Relaxed point defects in GeAlTe (P-3m1)

Each is one defect in a periodic cell, named by the atoms that it adds and removes. Nearby atoms may have rearranged, and its site needn't be the most stable one. Unless it was free, the lattice is the bulk crystal's, which may come from another functional.

One interstitial Ge atom (Al18Ge19Te18, charge +2), loosely relaxed in r2SCAN+rVV10:
55
Lattice="-12.1103 0 0 -6.0551 -10.4878 0 -6.0551 3.4959 11.9316" pbc="T T T"
Ge -14.12 -8.171 0.446
Ge -10.138 -8.191 0.441
Ge -5.983 -8.201 0.444
Ge -8.066 -4.58 0.435
Ge -10.094 -1.175 0.444
Ge -6.051 -1.16 0.446
Ge -12.223 -4.627 0.49
Ge -3.896 -4.597 0.493
Ge -2.027 -1.353 0.49
Al -18.188 -8.129 2.915
Al -14.148 -8.131 2.904
Al -10.11 -8.125 2.914
Al -8.096 -4.63 2.908
Al -10.12 -1.143 2.901
Al -6.069 -1.145 2.904
Al -16.138 -4.616 2.959
Al -12.164 -4.627 2.958
Al -14.155 -1.176 2.956
Te -18.19 -5.792 4.144
Te -14.154 1.194 4.143
Te -14.158 -5.819 4.218
Te -10.116 -5.791 4.151
Te -16.188 -2.289 4.22
Te -12.125 -2.293 4.208
Te -8.1 -2.294 4.154
Te -10.118 1.194 4.154
Te -6.075 1.194 4.154
Te -18.121 -8.185 7.733
Te -10.067 -8.194 7.742
Te -8.034 -4.692 7.736
Te -14.095 -8.202 7.782
Te -16.113 -4.702 7.795
Te -12.066 -4.699 7.791
Te -14.088 -1.169 7.787
Te -10.047 -1.197 7.767
Te -6.023 -1.198 7.764
Al -18.153 -5.864 9.014
Al -14.092 -5.878 9.04
Al -10.033 -5.867 9.011
Al -8.037 -2.368 9.019
Al -16.117 -2.343 9.025
Al -12.066 -2.343 9.023
Al -10.074 1.138 9.02
Al -6.016 1.132 9.026
Al -14.093 1.181 9.012
Ge -14.089 -3.549 10.746
Ge -22.144 -5.856 11.47
Ge -18.19 -5.844 11.472
Ge -20.175 -2.371 11.479
Ge -16.235 -2.259 11.548
Ge -18.132 1.156 11.484
Ge -14.118 1.232 11.47
Ge -10.125 1.168 11.477
Ge -14.123 -5.99 11.58
Ge -11.996 -2.258 11.551

One interstitial Ge atom (Al18Ge19Te18, charge -2), loosely relaxed in r2SCAN+rVV10:
55
Lattice="-12.1103 0 0 -6.0551 -10.4878 0 -6.0551 3.4959 11.9316" pbc="T T T"
Ge -14.148 -8.147 0.333
Ge -7.993 -4.685 0.332
Ge -3.963 -4.403 0.277
Ge -10.254 -8.225 0.387
Ge -12.08 -4.654 0.378
Ge -6.06 -1.157 0.364
Ge -10.071 -1.131 0.395
Ge -1.972 -1.037 0.468
Ge -5.035 -7.338 0.912
Ge -7.465 -7.645 1.37
Al -16.286 -5.185 2.599
Al -8.021 -5.019 2.749
Al -9.846 -8.25 2.836
Al -14.19 -8.227 2.785
Al -12.137 -4.756 2.827
Al -10.08 -1.274 2.85
Al -6.055 -1.259 2.827
Al -14.237 -1.248 2.936
Al -18.467 -8.428 3.342
Te -16.218 -2.641 3.941
Te -8.066 -2.516 3.995
Te -6.088 1.1 4.003
Te -14.176 -5.908 4.052
Te -10.127 -5.922 4.093
Te -12.142 -2.42 4.091
Te -10.088 1.037 4.151
Te -18.218 -5.931 4.339
Te -14.424 0.824 4.603
Te -18.12 -8.185 7.694
Te -12.063 -4.617 7.729
Te -14.108 -1.155 7.747
Te -9.946 -1.099 7.683
Te -5.971 -1.133 7.746
Te -14.038 -8.051 7.795
Te -10.075 -8.092 7.81
Te -16.08 -4.661 7.793
Te -8.053 -4.656 7.757
Al -12.002 -2.24 8.913
Al -18.138 -5.857 8.991
Al -7.99 -2.31 9.011
Al -14.093 1.191 9.013
Al -10.012 1.237 9.003
Al -10.089 -5.753 9.101
Al -14.04 -5.723 9.138
Al -16.106 -2.329 9.065
Al -6.02 1.189 9.076
Ge -11.939 -2.097 11.313
Ge -18.262 -5.842 11.433
Ge -9.995 1.385 11.447
Ge -16.121 -2.366 11.515
Ge -20.165 -2.284 11.464
Ge -18.156 1.206 11.537
Ge -14.116 1.18 11.45
Ge -22.274 -5.741 11.551
Ge -14.183 -5.726 11.593

One interstitial Ge atom (Al18Ge19Te18, charge -4), loosely relaxed in r2SCAN+rVV10:
55
Lattice="-12.1103 0 0 -6.0551 -10.4878 0 -6.0551 3.4959 11.9316" pbc="T T T"
Ge -10.121 -8.17 0.382
Ge -6.212 -7.996 0.389
Ge -12.13 -4.668 0.401
Ge -8.031 -4.671 0.384
Ge -4.069 -4.648 0.383
Ge -6.034 -1.205 0.359
Ge -2.039 -1.112 0.41
Ge -14.207 -8.189 0.482
Ge -10.072 -1.163 0.525
Ge -12.145 0.662 2.263
Al -17.026 -7.692 2.639
Al -9.951 -8.257 2.84
Al -16.167 -5.064 2.811
Al -6.022 -1.208 2.833
Al -12.069 -4.677 2.865
Al -7.964 -4.703 2.854
Al -14.114 -1.171 2.869
Al -14.296 -8.115 2.965
Al -10.274 -0.852 3.029
Te -10.028 -5.873 4.049
Te -16.147 -2.508 3.965
Te -8.101 -2.327 4.014
Te -5.966 1.164 4.013
Te -14.013 -5.805 4.208
Te -12.141 -2.42 4.191
Te -14.089 1.086 4.23
Te -18.227 -5.868 4.311
Te -9.592 1.084 4.779
Te -10.005 -1.209 7.636
Te -14.259 -1.146 7.602
Te -18.181 -8.179 7.732
Te -16.185 -4.665 7.732
Te -14.101 -8.177 7.773
Te -10.117 -8.144 7.818
Te -8.087 -4.704 7.795
Te -12.141 -4.611 7.795
Te -6.07 -1.157 7.803
Al -12.144 -2.135 8.903
Al -14.166 -5.845 9.009
Al -16.15 -2.339 9.029
Al -14.108 1.106 9.038
Al -10.117 1.096 8.986
Al -18.163 -5.867 9.063
Al -10.139 -5.798 9.107
Al -8.082 -2.364 9.065
Al -6.065 1.175 9.115
Ge -12.09 -2.203 11.296
Ge -14.183 -5.791 11.433
Ge -10.056 1.149 11.434
Ge -18.211 -5.831 11.517
Ge -20.212 -2.359 11.526
Ge -16.132 -2.32 11.494
Ge -14.129 1.158 11.488
Ge -22.302 -5.8 11.553
Ge -18.158 1.194 11.565

One interstitial Ge atom (Al18Ge19Te18, charge +1, atomic moments summing to 0.5 μB), relaxed in r2SCAN+rVV10:
55
Lattice="-12.1103 0 0 -6.0551 -10.4878 0 -6.0551 3.4959 11.9316" pbc="T T T"
Ge -14.116 -8.165 0.438
Ge -10.098 -8.168 0.424
Ge -6.02 -8.194 0.435
Ge -8.07 -4.603 0.44
Ge -10.102 -1.178 0.433
Ge -6.04 -1.148 0.437
Ge -12.248 -4.621 0.478
Ge -3.896 -4.59 0.473
Ge -2.036 -1.377 0.502
Al -18.196 -8.135 2.896
Al -14.149 -8.124 2.895
Al -10.101 -8.123 2.891
Al -16.129 -4.617 2.936
Al -12.172 -4.622 2.94
Al -8.097 -4.63 2.902
Al -10.127 -1.151 2.889
Al -6.058 -1.146 2.895
Al -14.156 -1.193 2.958
Te -18.187 -5.797 4.132
Te -10.122 -5.793 4.142
Te -8.097 -2.286 4.148
Te -14.157 1.188 4.143
Te -10.116 1.188 4.14
Te -6.074 1.197 4.14
Te -14.155 -5.815 4.218
Te -16.19 -2.303 4.228
Te -12.121 -2.301 4.217
Te -14.094 -8.193 7.749
Te -18.13 -8.183 7.758
Te -10.068 -8.191 7.773
Te -16.127 -4.707 7.786
Te -12.052 -4.695 7.792
Te -8.039 -4.697 7.754
Te -14.075 -1.164 7.795
Te -10.043 -1.192 7.767
Te -6.007 -1.212 7.77
Al -18.148 -5.857 9.028
Al -10.042 -5.861 9.037
Al -8.033 -2.36 9.014
Al -10.053 1.145 9.009
Al -6.041 1.127 9.016
Al -14.096 1.173 9.043
Al -14.092 -5.85 9.056
Al -16.083 -2.361 9.051
Al -12.067 -2.349 9.055
Ge -14.114 -3.563 10.729
Ge -22.159 -5.846 11.496
Ge -18.169 -5.825 11.488
Ge -20.184 -2.361 11.473
Ge -18.15 1.154 11.478
Ge -14.111 1.221 11.502
Ge -10.116 1.169 11.469
Ge -14.105 -6.025 11.562
Ge -12.01 -2.262 11.581
Ge -16.232 -2.223 11.559

One interstitial Ge atom (Al18Ge19Te18, charge -1, atomic moments summing to 0.5 μB), loosely relaxed in r2SCAN+rVV10:
55
Lattice="-12.1103 0 0 -6.0551 -10.4878 0 -6.0551 3.4959 11.9316" pbc="T T T"
Ge -14.073 -8.223 0.346
Ge -4.005 -4.556 0.349
Ge -10.19 -8.216 0.357
Ge -12.103 -4.666 0.393
Ge -8.095 -4.604 0.379
Ge -6.039 -1.178 0.387
Ge -10.105 -1.147 0.414
Ge -2.002 -1.145 0.418
Ge -16.805 -7.467 1.026
Ge -7.46 -7.466 0.989
Al -14.237 -8.2 2.805
Al -10.055 -8.202 2.814
Al -16.198 -4.825 2.786
Al -8.068 -4.803 2.823
Al -12.123 -4.701 2.843
Al -6.06 -1.192 2.847
Al -14.161 -1.22 2.872
Al -10.101 -1.2 2.874
Al -18.223 -8.166 3.029
Te -14.149 -5.873 4.081
Te -10.115 -5.881 4.101
Te -16.172 -2.422 4.07
Te -12.129 -2.374 4.123
Te -8.08 -2.394 4.074
Te -6.095 1.148 4.065
Te -14.217 1.059 4.222
Te -10.099 1.081 4.224
Te -18.191 -5.8 4.262
Te -18.148 -8.22 7.678
Te -12.091 -4.705 7.733
Te -14.09 -8.172 7.755
Te -10.075 -8.161 7.784
Te -16.106 -4.693 7.766
Te -8.06 -4.685 7.759
Te -14.09 -1.212 7.828
Te -10.072 -1.216 7.819
Te -6.023 -1.183 7.76
Al -18.145 -5.899 8.973
Al -14.103 1.169 9.033
Al -10.072 1.173 9.003
Al -14.099 -5.842 9.058
Al -10.08 -5.819 9.057
Al -16.138 -2.366 9.056
Al -12.084 -2.427 9.07
Al -8.025 -2.359 9.056
Al -6.035 1.148 9.05
Ge -18.18 -5.884 11.422
Ge -10.042 1.252 11.447
Ge -22.213 -5.815 11.5
Ge -14.173 -5.834 11.502
Ge -16.147 -2.352 11.509
Ge -20.163 -2.348 11.509
Ge -12.087 -2.294 11.518
Ge -18.156 1.171 11.507
Ge -14.129 1.232 11.479

One interstitial Ge atom (Al18Ge19Te18, charge -3, atomic moments summing to 0.4 μB), loosely relaxed in r2SCAN+rVV10:
55
Lattice="-12.1103 0 0 -6.0551 -10.4878 0 -6.0551 3.4959 11.9316" pbc="T T T"
Ge -6.231 -8.283 0.168
Ge -10.12 -8.177 0.355
Ge -12.141 -4.673 0.413
Ge -8.08 -4.688 0.417
Ge -6.04 -1.186 0.386
Ge -2.087 -1.16 0.361
Ge -14.186 -8.214 0.493
Ge -4.06 -4.72 0.464
Ge -10.082 -1.171 0.462
Ge -18.235 -9.517 2.253
Al -9.989 -8.193 2.821
Al -16.863 -7.6 2.8
Al -14.079 -1.036 2.818
Al -16.104 -4.872 2.923
Al -7.999 -4.654 2.882
Al -12.052 -4.603 2.874
Al -6.024 -1.169 2.857
Al -10.272 -0.793 2.918
Al -14.221 -8.077 2.982
Te -16.093 -2.367 4.01
Te -8.105 -2.285 4.018
Te -12.013 -9.287 4.052
Te -10.048 -5.833 4.079
Te -12.123 -2.285 4.125
Te -13.965 -5.745 4.247
Te -14.124 1.206 4.217
Te -18.186 -5.764 4.308
Te -9.642 1.067 4.718
Te -18.182 -8.195 7.745
Te -8.076 -4.689 7.738
Te -16.223 -4.646 7.658
Te -8.067 2.235 7.722
Te -12.13 -4.707 7.775
Te -10.104 -1.251 7.789
Te -14.143 -1.208 7.757
Te -6.094 -1.183 7.793
Te -4.054 2.259 7.763
Al -14.24 -5.901 8.869
Al -18.171 -5.865 9.032
Al -10.069 -5.882 9.012
Al -16.168 -2.355 9.025
Al -10.115 1.112 9.031
Al -12.132 -2.374 9.075
Al -8.086 -2.391 9.092
Al -14.116 1.126 9.066
Al -6.071 1.144 9.09
Ge -14.298 -5.899 11.268
Ge -22.209 -5.867 11.445
Ge -18.203 -5.833 11.49
Ge -12.123 -2.372 11.521
Ge -16.162 -2.333 11.487
Ge -10.105 1.086 11.481
Ge -18.181 1.176 11.541
Ge -14.113 1.15 11.51
Ge -20.2 -2.389 11.554

One interstitial Te atom (Al18Ge18Te19, charge +2), loosely relaxed in r2SCAN+rVV10:
55
Lattice="-12.1103 0 0 -6.0551 -10.4878 0 -6.0551 3.4959 11.9316" pbc="T T T"
Ge -10.105 -8.141 0.436
Ge -6.202 -7.932 0.441
Ge -8.149 -4.655 0.41
Ge -12.084 -4.614 0.394
Ge -4.049 -4.595 0.42
Ge -1.998 -1.179 0.38
Ge -6.042 -1.139 0.437
Ge -14.023 -8.066 0.529
Te -10.967 -0.398 1.595
Al -10.107 -8.082 2.891
Al -18.183 -8.008 2.931
Al -8.14 -4.573 2.872
Al -16.17 -4.542 2.876
Al -12.036 -4.469 2.866
Al -14.005 -1.107 2.859
Al -6.055 -1.083 2.898
Al -14.108 -7.979 3.006
Al -9.994 -0.849 3.934
Te -20.181 -9.253 4.115
Te -14.077 -5.586 4.123
Te -16.102 -2.2 4.091
Te -12.116 -9.247 4.177
Te -10.114 -5.746 4.158
Te -6.105 -5.642 4.166
Te -7.936 -2.33 4.308
Te -12.165 -2.281 4.42
Te -16.16 -8.789 4.521
Te -6.069 -1.438 7.609
Te -18.172 -8.18 7.729
Te -14.184 -8.154 7.654
Te -14.121 -1.335 7.668
Te -4.022 2.157 7.738
Te -16.15 -4.76 7.774
Te -10.064 -1.211 7.789
Te -12.038 -4.822 7.943
Te -8.189 -4.832 7.977
Al -6.189 0.941 8.693
Al -14.033 0.982 8.901
Al -16.147 -2.412 9
Al -12.105 -2.382 9.01
Al -10.098 1.16 9.005
Al -18.161 -5.891 9.078
Al -14.152 -5.899 9.075
Al -8.071 -2.411 9.07
Al -10.141 -6.13 9.222
Ge -18.396 1.029 11.12
Ge -16.163 2.121 11.294
Ge -12.121 -2.172 11.449
Ge -13.939 1.082 11.355
Ge -18.152 -5.813 11.532
Ge -14.15 -5.808 11.531
Ge -20.184 -2.258 11.535
Ge -16.173 -2.338 11.459
Ge -10.094 1.21 11.479
Ge -22.203 -5.564 11.743

One interstitial Te atom (Al18Ge18Te19, charge -2), loosely relaxed in r2SCAN+rVV10:
55
Lattice="-12.1103 0 0 -6.0551 -10.4878 0 -6.0551 3.4959 11.9316" pbc="T T T"
Ge -14.041 -8.264 0.535
Ge -9.951 -8.144 0.532
Ge -12.034 -4.688 0.486
Ge -7.981 -4.708 0.537
Ge -3.947 -4.68 0.509
Ge -9.95 -1.161 0.526
Ge -5.95 -1.174 0.462
Ge -1.911 -1.15 0.511
Te -17.21 -8.679 2.383
Al -7.384 -7.358 2.383
Al -12.125 -4.619 2.942
Al -6.033 -1.122 2.929
Al -14.417 -8.276 3.033
Al -10.026 -8.104 2.992
Al -16.225 -4.656 2.976
Al -8.04 -4.665 2.997
Al -14.125 -1.02 2.979
Al -10.102 -0.823 3.03
Te -12.115 -9.237 4.077
Te -14.165 -5.835 4.138
Te -8.08 -2.285 4.091
Te -12.092 -2.238 4.144
Te -16.126 -2.294 4.173
Te -10.135 -5.747 4.255
Te -18.176 -5.652 4.388
Te -14.276 1.163 4.405
Te -9.651 0.938 5
Te -20.004 -4.671 7.714
Te -16.031 2.178 7.725
Te -16.044 -4.694 7.818
Te -11.993 -4.707 7.817
Te -14.03 -1.23 7.812
Te -11.983 2.269 7.84
Te -18.08 -1.203 7.908
Te -9.956 -1.236 7.867
Te -7.919 2.283 7.857
Al -9.879 -5.943 8.873
Al -18.077 -5.874 9.112
Al -14.038 -5.866 9.074
Al -16.038 -2.375 9.13
Al -12.008 -2.361 9.084
Al -14.018 1.12 9.113
Al -9.958 1.122 9.126
Al -7.974 -2.426 9.167
Al -5.916 1.148 9.168
Ge -21.906 -5.969 11.281
Ge -14.053 -5.841 11.51
Ge -12.008 -2.284 11.521
Ge -18.04 -5.822 11.575
Ge -20.103 -2.408 11.631
Ge -16.045 -2.336 11.591
Ge -14.009 1.138 11.572
Ge -18.038 1.172 11.629
Ge -9.97 1.157 11.585
Ge -11.885 -4.727 11.865

One interstitial Te atom (Al18Ge18Te19, charge -4), relaxed in r2SCAN+rVV10:
55
Lattice="-12.1103 0 0 -6.0551 -10.4878 0 -6.0551 3.4959 11.9316" pbc="T T T"
Ge -9.864 -1.279 0.056
Ge -8.056 -4.644 0.325
Ge -4.093 -4.625 0.343
Ge -10.122 -8.166 0.417
Ge -6.09 -1.179 0.377
Ge -14.211 -8.122 0.461
Ge -6.017 -8.134 0.546
Ge -12.115 -4.588 0.455
Ge -1.989 -1.23 0.534
Al -9.015 -0.563 2.238
Te -11.572 -0.315 2.393
Al -16.193 -4.7 2.816
Al -8.127 -4.547 2.793
Al -14.378 -8.573 2.901
Al -10.159 -8.153 2.876
Al -12.221 -4.543 2.936
Al -6.232 -1.156 2.861
Al -18.074 -8.315 3.087
Al -13.999 -1.246 3.076
Te -14.171 -5.999 3.878
Te -10.129 -5.779 4.036
Te -6.167 -5.755 4.047
Te -4.175 -2.342 4.016
Te -6.072 1.163 4.145
Te -8.257 -2.297 4.151
Te -2.175 1.207 4.219
Te -12.563 -2.709 4.725
Te -16.157 -8.72 4.872
Te -14.204 -1.257 7.632
Te -18.158 -8.061 7.672
Te -10.108 -8.148 7.738
Te -10.112 -1.163 7.719
Te -6.07 -1.186 7.736
Te -14.113 -8.139 7.789
Te -12.15 -4.726 7.759
Te -8.06 -4.62 7.752
Te -16.128 -4.697 7.878
Al -14.061 1.101 8.804
Al -10.096 -5.789 9.018
Al -12.154 -2.335 8.976
Al -6.067 1.148 9.046
Al -10.136 1.182 9.011
Al -18.217 -5.818 9.094
Al -16.181 -2.318 9.068
Al -8.098 -2.282 9.07
Al -14.101 -5.863 9.187
Ge -13.92 1.053 11.178
Ge -22.215 -5.809 11.434
Ge -12.112 -2.372 11.426
Ge -18.237 -5.805 11.545
Ge -20.18 -2.275 11.527
Ge -16.172 -2.309 11.527
Ge -18.116 1.185 11.482
Ge -10.085 1.221 11.471
Ge -14.095 -5.851 11.648

One interstitial Te atom (Al18Ge18Te19, charge +1, atomic moments summing to 0.5 μB), loosely relaxed in r2SCAN+rVV10:
55
Lattice="-12.1103 0 0 -6.0551 -10.4878 0 -6.0551 3.4959 11.9316" pbc="T T T"
Ge -10.095 -8.162 0.448
Ge -12.076 -4.612 0.407
Ge -8.169 -4.588 0.409
Ge -4.051 -4.569 0.424
Ge -1.974 -1.175 0.357
Ge -6.12 -1.135 0.407
Ge -6.225 -7.835 0.489
Ge -13.996 -7.975 0.602
Te -10.885 -0.278 1.442
Al -13.97 -1.127 2.83
Al -10.085 -8.107 2.901
Al -18.16 -8.02 2.948
Al -16.163 -4.565 2.878
Al -8.126 -4.579 2.868
Al -12.044 -4.494 2.876
Al -6.072 -1.096 2.87
Al -14.083 -7.978 3.061
Al -10.002 -0.894 3.754
Te -16.101 -2.2 4.051
Te -14.1 1.202 4.114
Te -10.105 -5.761 4.154
Te -14.083 -5.585 4.174
Te -6.096 -5.647 4.181
Te -6.037 1.212 4.195
Te -7.95 -2.331 4.301
Te -12.135 -2.295 4.395
Te -16.142 -8.868 4.512
Te -6.078 -1.497 7.614
Te -4.034 2.116 7.639
Te -18.168 -8.182 7.745
Te -14.187 -8.164 7.68
Te -14.105 -1.382 7.666
Te -16.144 -4.77 7.803
Te -10.059 -1.227 7.83
Te -20.325 -4.884 8.023
Te -11.993 -4.864 7.995
Al -6.177 0.9 8.669
Al -14.061 0.961 8.86
Al -16.141 -2.416 9.021
Al -12.099 -2.412 9.043
Al -10.105 1.152 9.031
Al -18.168 -5.892 9.104
Al -14.132 -5.9 9.092
Al -8.073 -2.455 9.099
Al -10.136 -6.238 9.368
Ge -18.41 0.967 11.095
Ge -16.254 2.193 11.075
Ge -14.05 1.113 11.309
Ge -14.119 -5.787 11.545
Ge -16.165 -2.345 11.485
Ge -12.16 -2.105 11.472
Ge -10.119 1.248 11.502
Ge -18.177 -5.791 11.556
Ge -20.169 -2.227 11.556
Ge -22.201 -5.288 11.755

One interstitial Te atom (Al18Ge18Te19, charge -1, atomic moments summing to 0.5 μB), loosely relaxed in r2SCAN+rVV10:
55
Lattice="-12.1103 0 0 -6.0551 -10.4878 0 -6.0551 3.4959 11.9316" pbc="T T T"
Ge -14.04 -8.261 0.534
Ge -9.961 -8.135 0.502
Ge -12.049 -4.686 0.486
Ge -8 -4.705 0.501
Ge -3.962 -4.693 0.505
Ge -9.971 -1.165 0.53
Ge -5.949 -1.18 0.458
Ge -1.921 -1.171 0.497
Te -17.125 -8.707 2.456
Al -7.259 -7.425 2.521
Al -12.129 -4.61 2.941
Al -6.028 -1.132 2.92
Al -14.334 -8.262 3.038
Al -10.052 -8.092 2.966
Al -16.21 -4.671 2.968
Al -8.067 -4.64 2.967
Al -14.115 -1.052 2.959
Al -10.082 -0.871 3.033
Te -12.085 -9.256 4.102
Te -8.069 -2.296 4.106
Te -14.158 -5.831 4.156
Te -10.129 -5.748 4.241
Te -16.125 -2.301 4.169
Te -12.088 -2.235 4.161
Te -14.243 1.196 4.342
Te -18.212 -5.67 4.359
Te -9.609 0.935 4.98
Te -20.007 -4.673 7.758
Te -16.041 -4.685 7.799
Te -11.991 -4.702 7.811
Te -14.038 -1.21 7.794
Te -9.956 -1.233 7.849
Te -16.03 2.203 7.754
Te -18.085 -1.201 7.884
Te -11.982 2.28 7.873
Te -7.919 2.285 7.86
Al -9.903 -5.919 8.917
Al -18.044 -5.854 9.118
Al -14.038 -5.859 9.055
Al -16.043 -2.364 9.101
Al -12.016 -2.347 9.051
Al -14.021 1.115 9.116
Al -9.953 1.113 9.123
Al -7.974 -2.406 9.163
Al -5.918 1.14 9.158
Ge -21.969 -5.945 11.341
Ge -14.088 -5.867 11.495
Ge -12.027 -2.266 11.489
Ge -18.041 -5.823 11.583
Ge -20.114 -2.408 11.628
Ge -16.07 -2.328 11.562
Ge -9.978 1.138 11.582
Ge -18.047 1.164 11.619
Ge -14.026 1.151 11.576
Ge -11.974 -4.694 11.926

One interstitial Te atom (Al18Ge18Te19, charge -3, atomic moments summing to 0.4 μB), loosely relaxed in r2SCAN+rVV10:
55
Lattice="-12.1103 0 0 -6.0551 -10.4878 0 -6.0551 3.4959 11.9316" pbc="T T T"
Ge -10.133 -8.116 0.423
Ge -8.132 -4.644 0.441
Ge -4.07 -4.643 0.402
Ge -14.194 -8.072 0.468
Ge -6.076 -8.135 0.466
Ge -12.137 -4.514 0.494
Ge -2.138 -1.215 0.499
Ge -6.056 -1.111 0.491
Al -8.62 -0.568 1.923
Te -11.237 -0.81 2.168
Al -17.957 -8.572 2.903
Al -14.255 -8.543 2.91
Al -10.069 -8.142 2.885
Al -16.179 -4.769 2.869
Al -8.049 -4.63 2.895
Al -12.173 -4.492 2.998
Al -14.004 -1.337 2.993
Al -6 -1.168 2.975
Te -14.111 -5.999 3.934
Te -18.214 -5.957 4.017
Te -8.128 -2.27 4.047
Te -10.104 -5.788 4.11
Te -16.167 -2.444 4.14
Te -14.142 1.092 4.1
Te -5.963 1.183 4.203
Te -16.126 -8.975 4.703
Te -12.491 -2.591 4.748
Te -14.23 -8.091 7.647
Te -6.063 -1.237 7.611
Te -12.222 -4.64 7.699
Te -8.028 -4.622 7.704
Te -10.117 -8.142 7.844
Te -10.107 -1.196 7.779
Te -18.24 -8.153 7.874
Te -16.146 -4.663 7.862
Te -14.18 -1.069 7.926
Al -6.231 1.105 8.831
Al -10.136 -5.686 8.896
Al -10.08 1.155 9.042
Al -14.123 -5.869 9.119
Al -18.203 -5.802 9.101
Al -16.219 -2.292 9.087
Al -12.136 -2.35 9.068
Al -8.049 -2.287 9.061
Al -14.184 1.251 9.245
Ge -18.513 1.11 11.231
Ge -22.242 -5.544 11.297
Ge -16.22 -2.261 11.547
Ge -12.154 -2.312 11.52
Ge -20.149 -2.244 11.529
Ge -10.155 1.187 11.492
Ge -18.223 -5.769 11.557
Ge -14.155 -5.848 11.584
Ge -16.472 2.495 11.628
Ge -14.224 1.261 11.714

Al in place of one Ge atom (Al19Ge17Te18, charge -3), loosely relaxed in r2SCAN+rVV10:
54
Lattice="-12.1103 0 0 -6.0551 -10.4878 0 -6.0551 3.4959 11.9316" pbc="T T T"
Ge -14.139 -8.229 0.416
Ge -10.071 -8.246 0.42
Ge -12.104 -4.661 0.423
Ge -8.038 -4.716 0.417
Ge -4.073 -4.723 0.435
Ge -10.088 -1.207 0.406
Ge -6.07 -1.223 0.423
Ge -2.04 -1.226 0.427
Al -6.083 -8.271 0.474
Al -10.73 -0.83 2.747
Al -13.352 -0.738 2.694
Al -14.184 -8.194 2.878
Al -10.056 -8.224 2.889
Al -16.198 -4.589 2.9
Al -12.129 -4.607 2.897
Al -8.08 -4.595 2.886
Al -6.102 -1.253 2.891
Al -18.203 -8.231 2.986
Te -16.085 -2.237 3.977
Te -8.277 -2.215 3.963
Te -10.108 -5.853 4.081
Te -14.155 -5.839 4.078
Te -6.082 1.147 4.093
Te -18.195 -5.737 4.186
Te -14.189 1.197 4.345
Te -10.073 1.239 4.309
Te -12.173 -2.483 4.403
Te -12.085 -4.757 7.802
Te -16.123 -4.73 7.77
Te -8.048 -4.725 7.785
Te -14.104 -1.261 7.806
Te -10.06 -1.253 7.793
Te -6.027 -1.265 7.768
Te -8.054 2.242 7.762
Te -12.083 2.257 7.806
Te -4.002 2.257 7.775
Al -6.032 1.085 9.028
Al -18.143 -5.881 9.074
Al -14.13 -5.916 9.068
Al -10.056 -5.902 9.092
Al -16.13 -2.409 9.093
Al -12.081 -2.404 9.107
Al -8.047 -2.396 9.092
Al -14.11 1.082 9.081
Al -10.067 1.081 9.089
Ge -22.211 -5.865 11.52
Ge -18.163 -5.867 11.533
Ge -14.132 -5.906 11.49
Ge -12.098 -2.44 11.545
Ge -14.132 1.113 11.525
Ge -10.104 1.097 11.54
Ge -18.167 1.163 11.466
Ge -20.182 -2.366 11.555
Ge -16.135 -2.383 11.556

Al in place of one Te atom (Al19Ge18Te17, charge +1), relaxed in r2SCAN+rVV10:
54
Lattice="-12.1103 0 0 -6.0551 -10.4878 0 -6.0551 3.4959 11.9316" pbc="T T T"
Ge -8.004 -4.655 0.329
Ge -10.085 -1.093 0.339
Ge -5.903 -1.023 0.329
Ge -6.062 -8.163 0.375
Ge -4.035 -4.7 0.421
Ge -12.084 -4.633 0.382
Ge -1.921 -1.114 0.422
Ge -14.17 -8.083 0.474
Ge -9.997 -8.051 0.468
Al -18.181 -8.131 2.843
Al -12.12 -4.623 2.842
Al -8.055 -4.619 2.812
Al -10.094 -1.102 2.814
Al -6.032 -1.089 2.803
Al -14.171 -8.078 2.915
Al -10.036 -8.088 2.914
Al -16.166 -4.653 2.874
Al -14.105 -1.097 2.878
Te -8.046 -2.26 4.024
Te -12.11 -9.264 4.087
Te -18.193 -5.804 4.132
Te -10.084 -5.732 4.122
Te -16.166 -2.278 4.069
Te -12.089 -2.287 4.104
Te -10.125 1.203 4.139
Te -14.135 -5.743 4.163
Te -14.103 1.212 4.199
Te -10.074 -8.219 7.725
Te -16.224 -4.795 7.743
Te -12.146 -4.803 7.74
Te -8.1 -4.692 7.687
Te -14.124 -1.336 7.668
Te -10.082 -1.315 7.652
Te -6.056 -1.228 7.734
Te -8.187 2.242 7.735
Al -14.194 -5.914 9.017
Al -10.071 -5.863 9.001
Al -16.186 -2.457 8.997
Al -12.083 -2.445 8.97
Al -8.075 -2.393 9.002
Al -14.367 0.857 9.031
Al -10.096 0.895 9.034
Al -6.119 1.118 8.982
Al -18.302 -5.759 9.11
Al -12.201 2.246 9.596
Ge -12.067 -2.348 11.43
Ge -18.122 1.186 11.444
Ge -22.178 -5.76 11.457
Ge -14.133 -5.804 11.467
Ge -20.159 -2.292 11.469
Ge -16.108 -2.267 11.457
Ge -9.925 1.113 11.498
Ge -14.061 1.236 11.493
Ge -18.135 -5.555 11.552
